Relaxed surfaces of SbTa3Cd4O14 (R-3m)

Miller indices refer to the conventional cell with roughly a = 7.3 Å, c = 17.9 Å. A slab's termination, or an adsorbate's site, needn't be the most stable one. Unless it was free, the lattice is the bulk crystal's, which may come from another functional.

A (10-11) slab (8 Cd, 28 O, 2 Sb and 6 Ta atoms), relaxed in r2SCAN with the first 17 atoms held:
44
Lattice="7.3212 0 0 -3.6358 6.3546 0 0 0 26.8891" pbc="T T F"
Ta 0.025 2.109 11.543
Sb 3.685 2.109 11.543
Cd -1.793 5.286 11.543
Ta 1.867 5.286 11.543
O 6.92 0.233 11.94
O 4.077 0.23 11.963
O 5.51 2.702 11.963
O 0.451 2.356 13.445
O 1.864 4.793 13.445
O 3.294 2.336 13.454
O -1.799 5.289 13.796
Cd -1.793 3.163 14.54
Ta 1.867 3.163 14.54
Cd -3.611 6.34 14.54
Cd 0.05 6.34 14.54
O 5.534 1.036 15.285
O 0.441 3.99 15.626
O 5.241 2.542 7.45
O 3.171 6.341 7.595
O 1.832 3.141 8.129
Cd 3.765 4.177 8.243
Ta 5.698 1.128 8.522
Cd 1.893 1.097 8.69
Cd 0.114 4.212 8.671
O -1.662 5.32 9.258
O -0.335 1.937 9.64
O 4.051 1.783 9.661
O 1.675 5.81 9.713
O 1.844 1.492 11.228
O 3.312 3.996 11.21
O 0.432 3.973 11.267
O 1.79 1.378 15.676
O 3.182 3.808 15.78
O -1.81 3.497 17.204
Cd 5.548 0.814 17.427
O -3.33 6.048 17.393
Ta 1.759 0.996 17.467
Sb 0.024 4.075 17.494
O -0.526 5.948 17.564
Ta 3.681 4.089 17.947
O 0.337 2.233 18.088
O 3.111 2.185 18.114
O 1.721 4.76 18.134
O 4.319 4.361 19.541

A (11-20) slab (12 Cd, 42 O, 3 Sb and 9 Ta atoms), relaxed in r2SCAN:
66
Lattice="7.3212 0 0 -0.0495 10.3711 0 0 0 25.9189" pbc="T T F"
Ta 5.409 7.813 7.551
O 0.07 1.24 7.697
O 6.832 8.848 7.72
O 4.099 8.982 7.706
O 3.654 1.403 7.755
Cd 5.621 2.382 7.957
Ta 3.591 0.201 9.115
O 5.386 6.966 9.13
O 1.79 9.743 9.096
Sb 0.033 0.047 9.174
O 5.474 4.036 9.347
O 1.776 3.442 9.351
O 5.497 0.555 9.49
O 1.801 6.389 9.484
Cd 0.098 5.114 9.561
Cd 3.49 5.08 9.557
O 6.918 8.937 10.474
O 4.019 8.966 10.497
O 3.223 1.305 10.634
O 0.42 1.22 10.711
Ta 1.768 2.629 11.008
Cd 1.82 7.911 11.03
Cd 5.45 2.672 11.241
Ta 5.411 7.898 11.164
O 6.795 6.487 11.538
O 0.33 3.855 11.595
O 3.294 3.866 11.553
O 4.081 6.498 11.552
Cd 0.119 0.215 12.959
Cd 3.516 0.227 12.959
O 5.462 1.288 12.959
O 1.838 1.928 12.959
O 5.471 4.44 12.959
Sb 3.662 5.181 12.959
Ta -0.012 5.26 12.959
O 1.826 5.873 12.959
O 5.466 8.602 12.959
O 1.791 9.137 12.959
O 0.33 3.855 14.324
O 3.294 3.866 14.366
O 4.081 6.498 14.366
O 6.795 6.487 14.381
Cd 5.45 2.672 14.678
Ta 5.411 7.898 14.755
Ta 1.768 2.629 14.911
Cd 1.82 7.911 14.889
O 0.42 1.22 15.207
O 3.223 1.305 15.285
O 6.918 8.937 15.445
O 4.019 8.966 15.422
O 5.497 0.555 16.429
Cd 0.098 5.114 16.358
Cd 3.49 5.08 16.362
O 1.801 6.389 16.434
O 1.776 3.442 16.568
O 5.474 4.036 16.572
Sb 0.033 0.047 16.745
Ta 3.591 0.201 16.804
O 5.386 6.966 16.788
O 1.79 9.743 16.823
Cd 5.621 2.382 17.962
O 0.07 1.24 18.221
O 3.654 1.403 18.164
O 6.832 8.848 18.199
O 4.099 8.982 18.213
Ta 5.409 7.813 18.368

A (10-11) slab (8 Cd, 28 O, 2 Sb and 6 Ta atoms), relaxed in r2SCAN with the first 18 atoms held:
44
Lattice="7.3212 0 0 -3.6358 6.3546 0 0 0 25.4076" pbc="T T F"
O 1.86 1.515 11.123
O 0.451 3.985 11.146
O 3.294 3.987 11.123
Ta 0.025 2.109 11.543
Sb 3.685 2.109 11.543
Cd -1.793 5.286 11.543
Ta 1.867 5.286 11.543
O 6.92 0.233 11.94
O 4.077 0.23 11.963
O 5.51 2.702 11.963
O 0.451 2.356 13.445
O 1.864 4.793 13.445
O 3.294 2.336 13.454
O -1.799 5.289 13.796
Cd -1.793 3.163 14.54
Ta 1.867 3.163 14.54
Cd -3.611 6.34 14.54
Cd 0.05 6.34 14.54
O 4.049 0.099 7.63
O 5.61 2.791 7.63
O 7.115 0.12 7.661
O 1.863 3.166 8.155
Ta 5.584 1.008 8.353
Cd -0.001 4.246 8.438
Cd 1.932 1.012 8.569
Cd 3.766 4.175 8.569
O -1.764 5.269 9.33
O 4.057 1.893 9.619
O -0.464 1.818 9.742
O 1.877 5.855 9.742
O 5.57 1.016 15.139
O 1.891 1.401 15.658
O 3.408 4.018 15.658
O 0.648 3.87 15.882
O -1.729 3.307 17.163
O -0.044 6.213 17.163
Cd 5.671 0.957 17.349
Ta 1.988 1.022 17.49
Ta 3.786 4.121 17.49
Sb 0.084 4.198 17.779
O 0.369 1.824 17.985
O 2.286 5.128 17.985
O -2.449 5.666 17.961
O 3.136 2.427 18.207

A (21-31) slab (20 Cd, 70 O, 5 Sb and 15 Ta atoms), relaxed in r2SCAN with the first 44 atoms held:
110
Lattice="7.3212 0 0 3.5863 15.9844 0 0 0 26.6759" pbc="T T F"
O 5.461 3.495 11.154
Sb 3.636 4.203 11.321
Ta 7.296 4.203 11.321
Cd 5.429 12.195 11.321
Ta 9.09 12.195 11.321
O 1.811 4.91 11.488
O 3.195 13.369 12.017
O 7.673 13.354 12.034
O 5.457 7.405 12.077
O 1.799 7.996 12.216
O 3.244 2.619 12.415
O 7.722 2.613 12.392
Ta 1.818 1.257 12.512
Cd 5.479 1.257 12.512
Cd 3.611 9.25 12.512
Cd 7.272 9.25 12.512
O 3.978 15.88 12.61
O 6.821 15.886 12.632
O 5.423 10.503 12.808
O 9.086 11.095 12.948
O 4.027 5.13 13.007
O 6.871 5.146 12.99
O 5.411 13.589 13.537
Cd 1.793 6.304 13.704
Ta 5.454 6.304 13.704
Sb 3.586 14.296 13.704
Ta 7.247 14.296 13.704
O 9.083 15.004 13.871
O 4.037 7.463 14.417
O 6.88 7.478 14.4
O 1.821 1.514 14.46
O 5.485 2.106 14.599
O 3.195 12.713 14.798
O 7.673 12.706 14.776
Cd 3.636 3.359 14.895
Cd 7.296 3.359 14.895
Cd 5.429 11.351 14.895
Ta 9.09 11.351 14.895
O 3.185 9.996 15.015
O 7.663 9.989 14.993
O 1.787 4.612 15.191
O 5.45 5.204 15.331
O 3.978 15.224 15.391
O 6.821 15.239 15.374
O 7.855 14.046 7.195
O 2.338 2.498 7.364
O 3.582 13.761 7.461
O 2.781 11.194 7.57
O 5.42 3.813 7.747
O 7.497 11.629 7.834
Ta 9.25 12.991 7.773
Cd 5.772 13.308 7.766
Cd 3.445 4.582 7.906
Cd 7.087 5.141 7.883
O 1.746 5.823 8.206
O 5.76 6.926 8.178
O 7.507 0.871 8.5
O 5.27 10.445 8.597
O 8.896 9.182 8.81
Ta 1.564 2.06 8.942
Ta 3.403 10.035 8.922
Cd 5.485 2.092 9.046
Sb 7.191 10.126 8.978
O 7.7 3.404 9.549
O 3.205 3.139 9.733
O 3.849 8.343 9.703
O 9.172 13.28 9.654
O 5.487 13.867 9.916
Ta 5.432 7.117 9.964
Cd 3.619 15.197 10.016
Cd 1.815 7.019 10.113
O 4.035 5.745 10.188
O 6.662 8.703 10.162
Cd 7.209 15.156 10.349
O 6.884 5.844 10.356
O 5.41 0.372 10.458
O 1.99 0.883 10.51
O 3.18 10.991 10.514
O 7.575 11.144 10.591
O 1.774 7.602 15.88
Cd 5.506 0.397 16.034
Sb 7.297 8.412 16.139
Ta 3.635 8.419 16.154
Ta 1.769 0.332 16.265
O 5.442 9.1 16.304
O 9.09 11.719 16.829
O 3.205 1.624 16.896
O 7.112 4.115 16.879
O 5.523 12.342 16.853
O 0.352 1.553 17.021
Cd 1.934 5.624 17.035
O 4.139 6.767 17.195
Cd 7.247 13.65 17.18
Ta 5.542 5.452 17.288
O 6.911 6.774 17.252
Cd 3.687 13.529 17.263
O 9.133 14.624 17.284
O 3.771 4.229 17.514
O 2.944 9.146 17.748
O 7.652 9.438 17.75
O 5.438 15.173 17.693
Ta 7.102 2.922 18.309
Ta 9.218 10.717 18.402
O 5.462 1.903 18.527
Sb 3.537 2.589 18.536
Cd 5.771 10.865 18.453
O 6.024 4.514 18.934
O 3.552 11.399 18.984
O 1.498 3.116 19.063
O 7.792 11.396 19.374

A (0001) slab (16 Cd, 56 O, 4 Sb and 12 Ta atoms), relaxed in r2SCAN with the first 38 atoms held:
88
Lattice="7.3459 0 0 0 12.7235 0 0 0 26.8352" pbc="T T F"
Ta 0 2.121 11.5
Cd 3.673 2.121 11.5
Ta 1.836 5.301 11.5
Ta 5.509 5.301 11.5
Cd 0 8.482 11.5
Ta 3.673 8.482 11.5
Ta 1.836 11.663 11.5
Ta 5.509 11.663 11.5
O 1.409 0.813 11.907
O 5.937 0.813 11.907
O 3.673 4.735 11.907
O 2.264 7.175 11.907
O 5.082 7.175 11.907
O 0 11.097 11.907
O 0 2.592 13.418
O 1.429 5.066 13.418
O 5.917 5.066 13.418
O 3.673 8.953 13.418
O 2.244 11.428 13.418
O 5.102 11.428 13.418
O 3.673 2.121 13.723
O 0 8.482 13.723
Cd 1.836 1.06 14.484
Cd 5.509 1.06 14.484
Sb 0 4.241 14.484
Cd 3.673 4.241 14.484
Cd 1.836 7.422 14.484
Cd 5.509 7.422 14.484
Cd 0 10.603 14.484
Sb 3.673 10.603 14.484
O 0 0 15.245
O 3.673 6.362 15.245
O 1.429 3.416 15.55
O 5.917 3.416 15.55
O 0 5.891 15.55
O 2.244 9.778 15.55
O 5.102 9.778 15.55
O 3.673 12.253 15.55
O 3.711 6.328 6.782
O 5.944 0.9 7.463
O 0.063 10.973 7.504
O 3.724 10.648 8.037
O 0.049 4.221 8.053
Cd 5.716 2.929 8.494
Cd 5.598 9.713 8.494
Cd 1.785 9.846 8.511
Sb 7.221 12.62 8.465
Sb 3.696 6.392 8.586
Cd 3.844 12.713 8.562
Cd 1.777 3.176 8.703
Cd 7.343 6.253 8.657
O 3.646 2.154 9.18
O 7.332 8.383 9.166
O 0.126 1.596 9.546
O 2.236 5.531 9.472
O 5.141 5.526 9.478
O 3.683 8.066 9.468
O 1.466 12.052 9.525
O 5.878 11.878 9.601
O 5.94 3.437 11.034
O 2.253 9.777 11.032
O 1.421 3.443 11.063
O 0.002 5.867 11.053
O 5.084 9.767 11.079
O 3.673 12.239 11.085
O 0.988 7.888 16.358
O 3.746 3.872 17.132
O 2.17 1.282 17.281
O 7.187 10.176 17.28
Ta 5.612 3.24 17.405
Cd 3.947 6.211 17.441
Ta 5.351 9.576 17.403
Cd 0.381 12.55 17.369
O 5.023 1.404 17.49
Ta 0.181 6.541 17.522
Ta 1.721 9.331 17.505
O 5.831 7.702 17.597
Ta 1.936 3.225 17.827
O 3.537 8.789 17.81
O 6.025 5.146 17.898
O 1.556 5.309 17.856
Ta 3.588 0.007 17.988
O 7.337 2.819 18.002
O 2.121 11.222 17.961
O 4.89 11.208 18.157
O 0.957 7.976 18.695
O 2.45 3.148 19.47
O 3.473 0.378 19.655

A (10-14) slab (12 Cd, 42 O, 3 Sb and 9 Ta atoms), relaxed in r2SCAN with the first 26 atoms held:
66
Lattice="7.3459 0 0 0 10.3712 0 0 0 26.6989" pbc="T T F"
Cd 0 5.098 11.508
Sb 3.673 5.098 11.508
Ta 0 10.284 11.508
Cd 3.673 10.284 11.508
O 2.244 6.386 11.906
O 5.102 6.386 11.906
O 1.409 8.981 11.928
O 5.937 8.981 11.928
O 0 0.631 13.347
O 3.673 1.192 13.326
Cd 1.836 2.497 13.338
Cd 5.509 2.497 13.338
O 3.673 4.363 13.33
O 0 6.985 13.332
Ta 1.836 7.682 13.338
Ta 5.509 7.682 13.338
O 3.673 8.379 13.345
O 0 3.802 13.351
O 2.264 6.384 14.749
O 5.082 6.384 14.749
O 1.429 8.978 14.771
O 5.917 8.978 14.771
Cd 0 5.081 15.169
Ta 3.673 5.081 15.169
Sb 0 10.266 15.169
Cd 3.673 10.266 15.169
O 1.537 9.262 7.282
O 5.808 9.262 7.282
Cd 3.673 9.703 7.769
Sb 0 10.249 7.86
O 1.324 1.384 8.217
O 6.022 1.384 8.217
O 3.673 2.461 9.229
O 0 3.313 9.602
Ta 1.777 2.494 9.69
Ta 5.569 2.494 9.69
O 3.673 5.859 9.705
O 0 9.703 9.703
Cd 1.937 7.416 9.75
Cd 5.409 7.416 9.75
O 3.673 8.928 9.808
O 0 6.561 9.921
O 1.507 1.221 11.039
O 5.839 1.221 11.039
O 2.203 3.811 11.096
O 5.143 3.811 11.096
O 1.474 1.165 15.637
O 5.872 1.165 15.637
O 2.211 3.765 15.566
O 5.134 3.765 15.566
O 0 6.55 16.743
O 3.673 5.845 16.914
Cd 1.919 7.452 16.869
Cd 5.427 7.452 16.869
O 3.673 8.889 16.896
Ta 1.765 2.466 16.986
Ta 5.581 2.466 16.986
O 0 3.322 17.031
O 0 9.6 17.008
O 3.673 2.398 17.411
O 1.281 1.424 18.462
O 6.065 1.424 18.462
Ta 0 10.208 18.778
Cd 3.673 9.58 18.983
O 1.538 9.354 19.417
O 5.808 9.354 19.417

A (10-17) slab (20 Cd, 70 O, 5 Sb and 15 Ta atoms), relaxed in r2SCAN with the first 44 atoms held:
110
Lattice="7.3459 0 0 -3.673 15.9987 0 0 0 26.6572" pbc="T T F"
O 0 3.904 11.154
Ta 1.836 4.581 11.32
Ta 5.509 4.581 11.32
Cd 0 12.58 11.32
Sb 3.673 12.58 11.32
O 3.673 5.258 11.486
O -2.244 13.744 12.002
O 2.244 13.744 12.002
O 0 7.811 12.088
O 3.673 8.362 12.196
O 2.264 2.994 12.396
O 5.082 2.994 12.396
Cd 0 1.63 12.507
Ta 3.673 1.63 12.507
Cd -1.836 9.629 12.507
Cd 1.836 9.629 12.507
O 2.264 0.265 12.617
O 5.082 0.265 12.617
O 0 10.897 12.817
O 3.673 11.448 12.925
O 1.429 5.515 13.011
O 5.917 5.515 13.011
O 0 14 13.527
Sb 0 6.678 13.693
Cd 3.673 6.678 13.693
Ta -1.836 14.677 13.693
Ta 1.836 14.677 13.693
O 3.673 15.354 13.859
O -1.429 7.841 14.375
O 1.429 7.841 14.375
O 3.673 1.908 14.461
O 0 2.459 14.569
O -2.264 13.091 14.769
O 2.264 13.091 14.769
Cd 1.836 3.727 14.88
Cd 5.509 3.727 14.88
Cd 0 11.726 14.88
Ta 3.673 11.726 14.88
O -2.264 10.361 14.99
O 2.264 10.361 14.99
O 3.673 4.994 15.19
O 0 5.545 15.298
O -1.429 15.611 15.384
O 1.429 15.611 15.384
O -2.331 14.526 7.295
O 2.036 14.528 7.551
O -0.005 4.253 7.737
O 2.373 11.85 7.707
Cd -0.165 15.007 7.705
O -2.425 11.915 7.833
Ta 3.575 13.518 7.821
Cd 1.731 5.438 7.994
Cd 5.614 5.468 7.982
O 2.423 1.068 8.229
O 3.666 6.284 8.243
O -0.01 7.198 8.181
O 5.227 1.323 8.318
O -0.008 10.62 8.548
O 3.674 9.681 8.687
Cd -0.101 2.427 8.866
Ta -1.915 10.533 8.941
Ta 1.908 10.517 8.919
Sb 3.709 2.267 9.014
O 2.304 3.537 9.622
O 5.001 3.644 9.646
O 3.686 13.731 9.719
Ta -0.009 7.573 9.969
O -1.489 8.882 10.004
O 1.488 8.881 9.978
O -0.035 14.347 9.953
Cd 1.847 15.604 10.026
Cd 3.673 7.473 10.089
Cd -1.85 15.62 10.185
O -1.389 6.167 10.324
O 1.39 6.155 10.315
O 0.004 0.797 10.476
O 2.201 11.47 10.541
O 3.699 1.239 10.633
O -2.203 11.445 10.591
Cd -0.031 0.698 15.895
O 3.619 8.011 15.888
Sb 3.708 0.752 16.127
Ta -1.893 8.806 16.08
Ta 1.791 8.827 16.1
O -0.049 9.37 16.316
O 2.255 2.161 16.81
O 3.68 12.053 16.795
O 0.001 12.756 16.84
O 5.16 2.001 16.918
O -0.409 3.76 16.87
Cd 3.488 6.091 17.035
O -1.544 6.956 17.061
Ta -0.116 5.769 17.194
O 1.263 7.072 17.172
Cd 1.811 14.018 17.231
Cd -1.791 14.088 17.22
O 3.657 15.102 17.306
O 2.346 9.644 17.725
O 4.932 9.609 17.722
O -0.082 15.726 17.721
O 1.825 4.736 18.023
Ta 5.948 3.093 18.333
Ta 2.101 2.976 18.446
Sb 3.659 11.02 18.403
Cd -0.018 11.455 18.586
O 6.023 4.925 18.743
O 3.881 2.993 19.043
O 0.288 2.492 19.126
O -2.136 11.813 19.216
O 2.113 11.87 19.176

A (12-32) slab (20 Cd, 70 O, 5 Sb and 15 Ta atoms), relaxed in r2SCAN with the first 43 atoms held:
110
Lattice="10.3712 0 0 -5.1332 11.5796 0 0 0 27.0943" pbc="T T F"
O -0.701 7.546 11.511
O 3.316 7.531 11.516
O 6.5 7.549 11.51
O 9.083 2.254 11.775
O 1.288 1.5 12.027
Ta 2.584 0.012 12.094
Cd 7.77 0.012 12.094
Ta 0.017 5.802 12.094
Cd 5.203 5.802 12.094
O -1.253 10.103 12.162
O 1.323 9.349 12.414
O 0.736 4.057 12.678
O 3.907 4.054 12.679
O 7.09 4.072 12.673
O -3.847 10.389 12.948
O 3.917 9.593 13.214
Sb 0 2.33 13.255
Cd 5.186 2.33 13.255
O 1.321 6.646 13.297
Cd -2.567 8.12 13.255
Ta 2.619 8.12 13.255
O -1.286 5.85 13.563
O 3.281 0.588 13.838
O 6.465 0.606 13.832
O 9.636 0.603 13.833
O 3.915 6.891 14.097
O 6.491 6.136 14.349
Cd 2.602 4.648 14.417
Ta 7.787 4.648 14.417
Cd 0.035 10.438 14.417
Ta 5.221 10.438 14.417
O -1.288 3.16 14.484
O 1.288 2.406 14.736
O -1.261 8.691 15.001
O 1.922 8.709 14.995
O 5.939 8.694 15
O 6.489 3.446 15.27
O 3.882 2.65 15.536
Ta 2.584 1.177 15.578
Cd 7.77 1.177 15.578
Cd 0.017 6.967 15.578
Sb 5.203 6.967 15.578
O -3.847 11.283 15.619
O 1.244 0.284 8.059
Cd 2.616 1.96 8.201
O 6.777 0.524 8.301
O -1.495 6.048 8.331
O -3.599 8.904 8.271
O 3.96 0.117 8.368
Sb 5.266 4.652 8.483
O 4.655 2.778 8.684
O 3.611 8.191 8.704
Ta -2.78 10.434 8.757
Cd 2.659 10.233 8.86
Cd -0.225 4.559 8.952
O 8.583 2.932 9.236
Ta 5.409 0.952 9.412
O 1.208 3.031 9.387
O 3.695 5.393 9.431
O -1.314 9.281 9.51
Cd -0.202 1.229 9.747
Cd -2.542 7.235 9.736
O 1.295 8.436 9.699
Ta 2.693 7.062 9.82
O 6.347 4.742 10.098
O 1.243 5.824 10.5
O -3.433 10.764 10.485
O 0.787 10.988 10.483
O 3.974 10.987 10.453
O 6.386 2.018 10.816
Ta 7.732 3.424 10.841
Sb 0.005 9.264 10.926
O 3.715 1.093 10.962
O -1.345 4.944 11.016
Cd 2.536 3.438 11.092
Cd 5.242 9.301 11.063
O 3.885 10.416 15.861
O 1.173 5.172 16.075
O 4.451 5.19 16.051
O -1.962 5.341 16.155
O -1.301 11.424 16.529
Cd -2.649 9.221 16.595
Ta 5.284 3.54 16.775
O 3.841 7.637 16.798
Cd -0.323 3.627 16.851
Ta 2.745 9.306 16.944
O 6.485 7.12 17.016
O 1.359 10.732 17.004
O 9.211 1.637 17.069
O 1.861 1.746 17.38
O 5.766 1.755 17.457
Cd 2.66 5.797 17.502
Cd 10.341 0.015 17.775
O 1.503 7.866 17.803
O 6.473 4.433 17.868
O -1.391 7.571 17.856
Sb 5.062 0.043 17.99
Ta -2.578 5.864 18.133
O 3.711 3.883 18.203
O -3.764 10.091 18.225
O 3.696 9.66 18.475
O -1.12 4.852 18.608
Ta 2.801 2.365 18.905
Ta 0.012 8.216 18.941
Cd 5.602 8.332 18.885
O -0.113 10.118 19.182
O 4.007 0.947 19.348
O 6.9 6.71 19.54
O 1.663 2.768 20.144
O 0.189 7.372 20.435

A (02-21) slab (16 Cd, 56 O, 4 Sb and 12 Ta atoms), relaxed in r2SCAN with the first 34 atoms held:
88
Lattice="7.3459 0 0 -3.673 12.1222 0 0 0 26.6976" pbc="T T F"
O 3.673 4.166 11.082
Cd 0 2.196 11.21
Ta 3.673 2.196 11.21
Ta -1.836 8.257 11.21
Ta 1.836 8.257 11.21
O 3.673 0.226 11.339
O 0 4.384 11.599
O 3.673 8.558 11.839
O -1.429 10.104 11.778
O 1.429 10.104 11.778
O 2.264 2.368 12.569
O 5.082 2.368 12.569
Cd 1.836 4.948 12.776
Cd 5.509 4.948 12.776
Sb 0 11.009 12.776
Cd 3.673 11.009 12.776
O -1.409 7.529 12.984
O 1.409 7.529 12.984
O 0 1.338 13.714
O -1.429 11.915 13.775
O 1.429 11.915 13.775
O 3.673 5.512 13.953
O 0 9.671 14.214
Ta 1.836 1.639 14.342
Ta 5.509 1.639 14.342
Ta 0 7.701 14.342
Cd 3.673 7.701 14.342
O 0 5.73 14.471
O 3.673 9.889 14.731
O 1.429 3.486 14.91
O 5.917 3.486 14.91
O 3.673 1.941 14.971
O -1.409 7.872 15.701
O 1.409 7.872 15.701
O 3.673 9.379 6.738
O 3.673 2.619 7.299
O 0 3.013 7.757
O 1.585 0.72 7.862
O 5.761 0.72 7.862
O 3.673 6.675 8.011
O 0 6.915 7.985
Ta 1.883 2.497 8.056
Ta 5.463 2.497 8.056
Cd 0 8.917 8.249
Ta 3.673 8.534 8.251
O 2.126 4.449 8.739
O 5.22 4.449 8.739
O 0 10.886 8.783
O -2.224 9.128 9.357
O 2.224 9.128 9.357
Cd 0 5.388 9.511
Sb 3.673 5.387 9.504
Cd -1.853 11.558 9.664
Cd 1.853 11.558 9.664
O 2.173 2.103 9.917
O 5.172 2.103 9.917
O 2.319 6.521 10.496
O 5.027 6.521 10.496
O 0 8.014 10.626
O 0 0 10.828
Cd -1.833 10.461 15.739
Cd 1.833 10.461 15.739
Cd 3.673 4.369 15.76
Sb 0 4.404 15.855
O 1.348 0.935 16.098
O 5.998 0.935 16.098
O -1.487 5.341 16.704
O 1.487 5.341 16.704
O 0 11.103 16.87
O 3.673 7.101 17.03
Cd 3.673 1.115 17.364
O 0 3.203 17.394
O 3.673 3.254 17.6
Ta 0 1.081 17.678
Ta -1.864 6.959 17.692
Ta 1.864 6.959 17.692
O 3.673 11.217 17.792
O 0 7.458 18.074
Cd 0 9.616 18.354
O -2.155 8.915 18.499
O 2.155 8.915 18.499
Cd 1.868 3.745 18.675
Cd 5.478 3.745 18.675
O 1.487 1.495 18.766
O 5.859 1.495 18.766
O 2.088 5.87 19.146
O 5.258 5.87 19.146
Sb 3.673 9.907 19.244

A (20-25) slab (20 Cd, 70 O, 5 Sb and 15 Ta atoms), relaxed in r2SCAN with the first 44 atoms held:
110
Lattice="7.3459 0 0 -3.673 15.9647 0 0 0 26.6408" pbc="T T F"
O 0 5.26 11.151
Ta 1.836 4.58 11.304
Ta 5.509 4.58 11.304
Ta 0 12.562 11.304
Cd 3.673 12.562 11.304
O 3.673 3.899 11.457
O -1.409 11.39 12.012
O 1.409 11.39 12.012
O 0 1.346 12.057
O 3.673 0.805 12.206
O 2.244 6.169 12.402
O 5.102 6.169 12.402
Cd 0 7.514 12.493
Sb 3.673 7.514 12.493
Cd -1.836 15.497 12.493
Cd 1.836 15.497 12.493
O 2.244 8.859 12.585
O 5.102 8.859 12.585
O 3.673 14.224 12.78
O 0 13.683 12.93
O 1.409 3.639 12.975
O 5.937 3.639 12.975
O 3.673 11.129 13.529
Ta 0 2.467 13.682
Cd 3.673 2.467 13.682
Ta -1.836 10.449 13.682
Ta 1.836 10.449 13.682
O 0 9.769 13.836
O 1.409 1.295 14.39
O 5.937 1.295 14.39
O 3.673 7.216 14.435
O 0 6.675 14.584
O -1.429 12.039 14.78
O 1.429 12.039 14.78
Cd 1.836 5.402 14.871
Cd 5.509 5.402 14.871
Sb 0 13.384 14.871
Cd 3.673 13.384 14.871
O -1.429 14.729 14.963
O 1.429 14.729 14.963
O 3.673 4.129 15.159
O 0 3.588 15.308
O 2.264 9.509 15.353
O 5.082 9.509 15.353
O -1.518 10.596 7.506
O 1.518 10.596 7.506
O 0 4.841 7.709
Cd 3.673 11.112 7.716
O -1.333 13.248 7.721
O 1.333 13.248 7.721
Sb 0 11.751 7.765
Cd 1.704 3.599 7.976
Cd 5.642 3.599 7.976
O 0 1.876 8.184
O 3.673 2.796 8.2
O 2.186 7.715 8.268
O 5.159 7.716 8.267
O 3.673 14.522 8.474
O 0 15.436 8.643
Cd 0 6.701 8.769
Ta -1.778 14.675 8.93
Ta 1.778 14.675 8.93
Ta 3.673 6.885 9.021
O 2.363 5.449 9.662
O 4.983 5.449 9.662
O 0 11.49 9.687
Cd -1.786 9.497 9.803
Cd 1.786 9.497 9.804
O 3.673 10.866 9.899
O 1.462 0.24 10.048
O 5.884 0.24 10.048
Sb 0 1.616 10.063
Cd 3.673 1.793 10.13
O 1.44 2.923 10.33
O 5.906 2.923 10.33
O 0 8.359 10.402
O -1.489 13.678 10.496
O 1.488 13.678 10.496
O 3.673 7.933 10.589
O 3.672 1.093 15.855
Cd -0.001 8.436 15.912
Ta 1.841 0.32 16.118
Ta 5.503 0.32 16.118
Ta 3.674 8.499 16.176
O 3.672 15.708 16.295
O 0 12.996 16.815
O 3.673 12.382 16.852
Cd 3.67 3.037 16.95
O 1.759 4.651 17.108
O 5.582 4.651 17.1
O 2.203 7.247 17.102
O 5.149 7.247 17.105
Sb -0.004 3.269 17.223
O 0 10.081 17.248
Cd -1.836 11.175 17.173
Cd 1.836 11.174 17.172
O 1.473 2.027 17.26
O 5.867 2.026 17.259
O 3.673 9.572 17.646
O -1.259 15.432 17.695
O 1.258 15.431 17.694
Ta 1.77 5.996 18.347
Ta 5.583 5.99 18.346
Ta -0.001 14.008 18.386
Cd 3.671 13.578 18.685
O -0.011 4.359 18.838
O 0.005 6.792 18.784
O 3.676 5.843 19.022
O -1.555 13.296 19.189
O 1.553 13.297 19.191
